Relaxed structures from a DFT study of CHNH adsorbed on Ru(10-15)

They can include metastable forms and reference structures, such as a clean host or a free molecule. Learned potentials proposed many of the starting structures, and made any amorphous part.

A slab (CH2NRu80), relaxed in rev-vdW-DF2 with the first 40 atoms held:
84
Lattice="12.5651 0 0 -1.1695 10.7792 0 0 0 22.5" pbc="T T F"
Ru 6.883 0.747 6
Ru 6.591 3.442 6
Ru 6.299 6.136 6
Ru 6.006 8.831 6
Ru 0.308 0.034 6.134
Ru 0.016 2.728 6.134
Ru -0.276 5.423 6.134
Ru -0.569 8.118 6.134
Ru 4.544 1.856 6.804
Ru 4.252 4.551 6.804
Ru 3.96 7.246 6.804
Ru 3.667 9.941 6.804
Ru 10.535 1.143 6.937
Ru 10.242 3.838 6.937
Ru 9.95 6.533 6.937
Ru 9.657 9.227 6.937
Ru 2.498 0.271 7.607
Ru 2.205 2.966 7.607
Ru 1.913 5.661 7.607
Ru 1.621 8.355 7.607
Ru 8.196 2.252 7.741
Ru 7.903 4.947 7.741
Ru 7.611 7.642 7.741
Ru 7.318 10.337 7.741
Ru 0.159 1.381 8.411
Ru -0.134 4.075 8.411
Ru -0.426 6.77 8.411
Ru -0.718 9.465 8.411
Ru 6.149 0.667 8.544
Ru 5.857 3.362 8.544
Ru 5.564 6.057 8.544
Ru 5.272 8.752 8.544
Ru 10.385 2.49 9.214
Ru 10.092 5.185 9.214
Ru 9.8 7.88 9.214
Ru 9.508 10.574 9.214
Ru 3.81 1.777 9.348
Ru 3.518 4.471 9.348
Ru 3.225 7.166 9.348
Ru 2.933 9.861 9.348
Ru 8.34 0.905 9.986
Ru 8.053 3.596 10.008
Ru 7.763 6.295 10.008
Ru 7.466 8.994 10.009
Ru 1.766 0.188 10.114
Ru 1.474 2.89 10.113
Ru 1.182 5.579 10.115
Ru 0.891 8.276 10.116
Ru 5.997 2.013 10.809
Ru 5.707 4.715 10.795
Ru 5.412 7.399 10.799
Ru 5.123 10.1 10.807
Ru 11.976 1.299 10.939
Ru 11.684 3.984 10.948
Ru 11.38 6.688 10.938
Ru 11.095 9.394 10.949
Ru 3.921 0.425 11.641
Ru 3.634 3.118 11.648
Ru 3.346 5.821 11.635
Ru 3.057 8.508 11.641
Ru 9.333 5.095 11.739
Ru 9.039 7.804 11.737
Ru 9.638 2.44 11.776
Ru 8.767 10.462 11.777
Ru 1.595 1.537 12.313
Ru 1.299 4.242 12.333
Ru 0.983 6.922 12.325
Ru 0.714 9.605 12.334
Ru 7.537 0.82 12.521
Ru 7.228 3.545 12.474
Ru 6.971 6.21 12.472
Ru 6.651 8.87 12.476
Ru 11.926 2.628 13.13
Ru 11.608 5.358 13.085
Ru 11.317 8.034 13.085
Ru 11.044 10.77 13.13
Ru 5.292 1.949 13.236
Ru 5.016 4.634 13.229
Ru 4.728 7.328 13.235
Ru 4.416 10.013 13.234
C 9.604 1.042 13.344
H 8.681 0.939 14.065
N 10.769 1.168 14.135
H 10.632 1.152 15.154

A slab (CH2NRu80), relaxed in rev-vdW-DF2 with the first 40 atoms held:
84
Lattice="12.5651 0 0 -1.1695 10.7792 0 0 0 22.5" pbc="T T F"
Ru 6.883 0.747 6
Ru 6.591 3.442 6
Ru 6.299 6.136 6
Ru 6.006 8.831 6
Ru 0.308 0.034 6.134
Ru 0.016 2.728 6.134
Ru -0.276 5.423 6.134
Ru -0.569 8.118 6.134
Ru 4.544 1.856 6.804
Ru 4.252 4.551 6.804
Ru 3.96 7.246 6.804
Ru 3.667 9.941 6.804
Ru 10.535 1.143 6.937
Ru 10.242 3.838 6.937
Ru 9.95 6.533 6.937
Ru 9.657 9.227 6.937
Ru 2.498 0.271 7.607
Ru 2.205 2.966 7.607
Ru 1.913 5.661 7.607
Ru 1.621 8.355 7.607
Ru 8.196 2.252 7.741
Ru 7.903 4.947 7.741
Ru 7.611 7.642 7.741
Ru 7.318 10.337 7.741
Ru 0.159 1.381 8.411
Ru -0.134 4.075 8.411
Ru -0.426 6.77 8.411
Ru -0.718 9.465 8.411
Ru 6.149 0.667 8.544
Ru 5.857 3.362 8.544
Ru 5.564 6.057 8.544
Ru 5.272 8.752 8.544
Ru 10.385 2.49 9.214
Ru 10.092 5.185 9.214
Ru 9.8 7.88 9.214
Ru 9.508 10.574 9.214
Ru 3.81 1.777 9.348
Ru 3.518 4.471 9.348
Ru 3.225 7.166 9.348
Ru 2.933 9.861 9.348
Ru 8.349 0.898 10.019
Ru 8.05 3.605 10.009
Ru 7.761 6.301 10.009
Ru 7.481 8.998 10.018
Ru 1.767 0.19 10.116
Ru 1.469 2.893 10.109
Ru 1.184 5.579 10.116
Ru 0.887 8.278 10.116
Ru 5.997 2.015 10.801
Ru 5.712 4.71 10.792
Ru 5.41 7.403 10.802
Ru 5.124 10.101 10.792
Ru 11.964 1.293 10.944
Ru 11.682 3.985 10.946
Ru 11.379 6.681 10.935
Ru 11.095 9.379 10.94
Ru 3.92 0.424 11.645
Ru 3.627 3.119 11.646
Ru 3.344 5.823 11.635
Ru 3.048 8.502 11.643
Ru 9.618 2.433 11.706
Ru 9.33 5.109 11.737
Ru 9.04 7.787 11.744
Ru 8.732 10.508 11.847
Ru 1.596 1.558 12.313
Ru 1.288 4.232 12.326
Ru 0.98 6.92 12.326
Ru 0.711 9.614 12.333
Ru 7.524 0.835 12.48
Ru 7.25 3.517 12.469
Ru 6.962 6.211 12.473
Ru 6.646 8.881 12.475
Ru 11.885 2.623 13.122
Ru 11.595 5.35 13.084
Ru 11.316 8.016 13.081
Ru 11.072 10.714 13.125
Ru 5.304 1.945 13.233
Ru 5.021 4.636 13.226
Ru 4.724 7.327 13.236
Ru 4.428 10.023 13.226
C 10.192 0.154 13.851
N 10.891 1.246 14.31
H 8.557 10.322 14.638
H 10.927 1.336 15.334

A slab (CH2NRu80), relaxed in rev-vdW-DF2 with the first 40 atoms held:
84
Lattice="12.5651 0 0 -1.1695 10.7792 0 0 0 22.5" pbc="T T F"
Ru 6.883 0.747 6
Ru 6.591 3.442 6
Ru 6.299 6.136 6
Ru 6.006 8.831 6
Ru 0.308 0.034 6.134
Ru 0.016 2.728 6.134
Ru -0.276 5.423 6.134
Ru -0.569 8.118 6.134
Ru 4.544 1.856 6.804
Ru 4.252 4.551 6.804
Ru 3.96 7.246 6.804
Ru 3.667 9.941 6.804
Ru 10.535 1.143 6.937
Ru 10.242 3.838 6.937
Ru 9.95 6.533 6.937
Ru 9.657 9.227 6.937
Ru 2.498 0.271 7.607
Ru 2.205 2.966 7.607
Ru 1.913 5.661 7.607
Ru 1.621 8.355 7.607
Ru 8.196 2.252 7.741
Ru 7.903 4.947 7.741
Ru 7.611 7.642 7.741
Ru 7.318 10.337 7.741
Ru 0.159 1.381 8.411
Ru -0.134 4.075 8.411
Ru -0.426 6.77 8.411
Ru -0.718 9.465 8.411
Ru 6.149 0.667 8.544
Ru 5.857 3.362 8.544
Ru 5.564 6.057 8.544
Ru 5.272 8.752 8.544
Ru 10.385 2.49 9.214
Ru 10.092 5.185 9.214
Ru 9.8 7.88 9.214
Ru 9.508 10.574 9.214
Ru 3.81 1.777 9.348
Ru 3.518 4.471 9.348
Ru 3.225 7.166 9.348
Ru 2.933 9.861 9.348
Ru 8.35 0.906 10.017
Ru 8.066 3.601 10.023
Ru 7.764 6.295 10.01
Ru 7.475 8.993 10.016
Ru 1.765 0.188 10.121
Ru 1.471 2.886 10.119
Ru 1.181 5.579 10.112
Ru 0.889 8.274 10.113
Ru 5.997 2.018 10.796
Ru 5.707 4.709 10.797
Ru 5.412 7.404 10.801
Ru 5.122 10.099 10.796
Ru 11.969 1.297 10.933
Ru 11.684 3.997 10.941
Ru 11.379 6.693 10.937
Ru 11.093 9.387 10.948
Ru 3.917 0.43 11.643
Ru 3.625 3.12 11.648
Ru 3.347 5.825 11.631
Ru 3.048 8.503 11.636
Ru 9.331 5.119 11.746
Ru 9.042 7.79 11.74
Ru 9.592 2.412 11.82
Ru 8.725 10.488 11.827
Ru 1.589 1.538 12.339
Ru 1.306 4.247 12.334
Ru 0.988 6.92 12.323
Ru 0.747 9.594 12.33
Ru 7.503 0.807 12.475
Ru 7.229 3.531 12.475
Ru 6.959 6.209 12.474
Ru 6.649 8.892 12.476
Ru 11.915 2.651 13.073
Ru 11.611 5.372 13.086
Ru 11.331 8.036 13.089
Ru 11.002 10.75 13.081
Ru 5.296 1.945 13.231
Ru 5.009 4.638 13.23
Ru 4.726 7.327 13.237
Ru 4.413 10.017 13.229
C 10.273 0.465 13.791
N 10.136 1.871 13.804
H 9.641 2.281 14.605
H 8.712 10.732 14.686

A slab (CH2NRu80), relaxed in rev-vdW-DF2 with the first 40 atoms held:
84
Lattice="12.5651 0 0 -1.1695 10.7792 0 0 0 22.5" pbc="T T F"
Ru 6.883 0.747 6
Ru 6.591 3.442 6
Ru 6.299 6.136 6
Ru 6.006 8.831 6
Ru 0.308 0.034 6.134
Ru 0.016 2.728 6.134
Ru -0.276 5.423 6.134
Ru -0.569 8.118 6.134
Ru 4.544 1.856 6.804
Ru 4.252 4.551 6.804
Ru 3.96 7.246 6.804
Ru 3.667 9.941 6.804
Ru 10.535 1.143 6.937
Ru 10.242 3.838 6.937
Ru 9.95 6.533 6.937
Ru 9.657 9.227 6.937
Ru 2.498 0.271 7.607
Ru 2.205 2.966 7.607
Ru 1.913 5.661 7.607
Ru 1.621 8.355 7.607
Ru 8.196 2.252 7.741
Ru 7.903 4.947 7.741
Ru 7.611 7.642 7.741
Ru 7.318 10.337 7.741
Ru 0.159 1.381 8.411
Ru -0.134 4.075 8.411
Ru -0.426 6.77 8.411
Ru -0.718 9.465 8.411
Ru 6.149 0.667 8.544
Ru 5.857 3.362 8.544
Ru 5.564 6.057 8.544
Ru 5.272 8.752 8.544
Ru 10.385 2.49 9.214
Ru 10.092 5.185 9.214
Ru 9.8 7.88 9.214
Ru 9.508 10.574 9.214
Ru 3.81 1.777 9.348
Ru 3.518 4.471 9.348
Ru 3.225 7.166 9.348
Ru 2.933 9.861 9.348
Ru 8.348 0.905 10.008
Ru 8.058 3.6 10.008
Ru 7.761 6.296 10.005
Ru 7.473 8.991 10.011
Ru 1.767 0.195 10.116
Ru 1.474 2.883 10.117
Ru 1.18 5.582 10.118
Ru 0.89 8.273 10.117
Ru 6.003 2.015 10.796
Ru 5.709 4.709 10.796
Ru 5.419 7.405 10.793
Ru 5.126 10.1 10.795
Ru 11.969 1.286 10.931
Ru 11.69 4 10.942
Ru 11.376 6.703 10.912
Ru 11.088 9.382 10.932
Ru 3.926 0.426 11.647
Ru 3.636 3.117 11.647
Ru 3.342 5.814 11.648
Ru 3.045 8.508 11.648
Ru 9.643 2.404 11.723
Ru 9.346 5.107 11.726
Ru 9.052 7.789 11.738
Ru 8.753 10.497 11.742
Ru 1.557 1.533 12.331
Ru 1.327 4.234 12.317
Ru 0.984 6.92 12.332
Ru 0.707 9.62 12.317
Ru 7.552 0.819 12.47
Ru 7.257 3.514 12.472
Ru 6.967 6.211 12.469
Ru 6.67 8.904 12.472
Ru 11.899 2.662 13.135
Ru 11.614 5.319 13.144
Ru 11.303 8.056 13.086
Ru 11.012 10.707 13.087
Ru 5.325 1.939 13.229
Ru 5.034 4.636 13.23
Ru 4.735 7.33 13.228
Ru 4.445 10.024 13.23
C 11.52 4.585 15.002
N 11.643 3.282 15.052
H 11.54 2.77 15.936
H 11.321 5.15 15.93

A slab (CH2NRu80), relaxed in rev-vdW-DF2 with the first 40 atoms held:
84
Lattice="12.5651 0 0 -1.1695 10.7792 0 0 0 22.5" pbc="T T F"
Ru 6.883 0.747 6
Ru 6.591 3.442 6
Ru 6.299 6.136 6
Ru 6.006 8.831 6
Ru 0.308 0.034 6.134
Ru 0.016 2.728 6.134
Ru -0.276 5.423 6.134
Ru -0.569 8.118 6.134
Ru 4.544 1.856 6.804
Ru 4.252 4.551 6.804
Ru 3.96 7.246 6.804
Ru 3.667 9.941 6.804
Ru 10.535 1.143 6.937
Ru 10.242 3.838 6.937
Ru 9.95 6.533 6.937
Ru 9.657 9.227 6.937
Ru 2.498 0.271 7.607
Ru 2.205 2.966 7.607
Ru 1.913 5.661 7.607
Ru 1.621 8.355 7.607
Ru 8.196 2.252 7.741
Ru 7.903 4.947 7.741
Ru 7.611 7.642 7.741
Ru 7.318 10.337 7.741
Ru 0.159 1.381 8.411
Ru -0.134 4.075 8.411
Ru -0.426 6.77 8.411
Ru -0.718 9.465 8.411
Ru 6.149 0.667 8.544
Ru 5.857 3.362 8.544
Ru 5.564 6.057 8.544
Ru 5.272 8.752 8.544
Ru 10.385 2.49 9.214
Ru 10.092 5.185 9.214
Ru 9.8 7.88 9.214
Ru 9.508 10.574 9.214
Ru 3.81 1.777 9.348
Ru 3.518 4.471 9.348
Ru 3.225 7.166 9.348
Ru 2.933 9.861 9.348
Ru 8.352 0.905 10.017
Ru 8.056 3.602 10.01
Ru 7.773 6.298 10.023
Ru 7.473 8.991 10.017
Ru 1.764 0.194 10.121
Ru 1.473 2.887 10.112
Ru 1.181 5.582 10.112
Ru 0.886 8.275 10.118
Ru 6 2.015 10.797
Ru 5.704 4.71 10.8
Ru 5.413 7.404 10.796
Ru 5.12 10.101 10.796
Ru 11.973 1.296 10.948
Ru 11.672 3.988 10.937
Ru 11.39 6.688 10.942
Ru 11.092 9.385 10.933
Ru 3.92 0.425 11.644
Ru 3.637 3.123 11.633
Ru 3.343 5.807 11.637
Ru 3.038 8.511 11.644
Ru 9.625 2.417 11.741
Ru 9.334 5.088 11.745
Ru 9.009 7.787 11.821
Ru 8.725 10.492 11.825
Ru 1.62 1.568 12.329
Ru 1.278 4.231 12.322
Ru 1.015 6.91 12.335
Ru 0.713 9.617 12.339
Ru 7.526 0.829 12.476
Ru 7.252 3.515 12.473
Ru 6.938 6.19 12.476
Ru 6.624 8.909 12.475
Ru 11.913 2.666 13.089
Ru 11.616 5.327 13.086
Ru 11.329 8.052 13.074
Ru 11.005 10.724 13.08
Ru 5.306 1.942 13.232
Ru 5.015 4.63 13.236
Ru 4.711 7.321 13.229
Ru 4.414 10.028 13.231
N 9.422 8.434 13.805
C 9.257 9.837 13.791
H 9.026 7.929 14.607
H 8.766 10.256 14.685
